Relaxed surfaces of LaPaO4 (R-3m)

Miller indices refer to the conventional cell with roughly a = 3.9 Å, c = 19.0 Å. A slab's termination, or an adsorbate's site, needn't be the most stable one. Unless it was free, the lattice is the bulk crystal's, which may come from another functional.

A (01-12) slab (5 La, 20 O and 5 Pa atoms), relaxed in r2SCAN:
30
Lattice="3.9348 0 0 0 6.7269 0 0 0 30.1934" pbc="T T F"
O 0 1.966 7.891
O 1.967 5.843 7.964
Pa 1.967 1.079 8.741
La 0 4.456 8.664
O 1.967 3.163 9.408
O 0 0.068 9.623
O 1.967 0.912 11.032
O 0 4.576 11.11
La 1.967 3.286 11.88
Pa 0 6.638 11.888
O 0 1.958 12.63
O 1.967 5.677 12.734
O 0 6.442 14.231
O 1.967 3.45 14.367
La 0 2.124 15.097
Pa 1.967 5.487 15.097
O 1.967 0.798 15.827
O 0 4.532 15.962
O 1.967 5.297 17.46
O 0 2.289 17.563
La 1.967 0.962 18.313
Pa 0 4.337 18.305
O 0 6.398 19.083
O 1.967 3.335 19.162
O 0 4.179 20.571
O 1.967 1.084 20.785
Pa 1.967 3.169 21.452
La 0 6.519 21.529
O 1.967 5.131 22.229
O 0 2.282 22.302

A (01-12) slab (7 La, 28 O and 7 Pa atoms), relaxed in r2SCAN with the first 10 atoms held:
42
Lattice="3.9348 0 0 0 6.7269 0 0 0 36.6082" pbc="T T F"
O 1.967 0.807 15.831
O 0 4.526 15.959
O 1.967 5.298 17.442
O 0 2.29 17.57
La 1.967 0.973 18.304
Pa 0 4.336 18.304
O 0 6.383 19.038
O 1.967 3.375 19.166
O 0 4.147 20.65
O 1.967 1.139 20.777
O 0 1.966 7.891
O 1.967 5.844 7.964
Pa 1.967 1.079 8.741
La 0 4.456 8.664
O 1.967 3.164 9.408
O 0 0.069 9.622
O 1.967 0.913 11.032
O 0 4.577 11.109
La 1.967 3.286 11.879
Pa 0 6.638 11.888
O 0 1.959 12.629
O 1.967 5.679 12.734
O 0 6.444 14.234
O 1.967 3.451 14.363
La 0 2.126 15.092
Pa 1.967 5.487 15.098
Pa 1.967 3.185 21.51
La 0 6.547 21.516
O 1.967 5.221 22.245
O 0 2.229 22.375
O 1.967 2.993 23.874
O 0 6.713 23.979
Pa 0 2.034 24.72
La 1.967 5.386 24.729
O 0 4.095 25.499
O 1.967 1.033 25.576
O 0 1.876 26.986
O 1.967 5.508 27.2
Pa 1.967 0.867 27.867
La 0 4.216 27.944
O 1.967 2.829 28.644
O 0 6.706 28.717
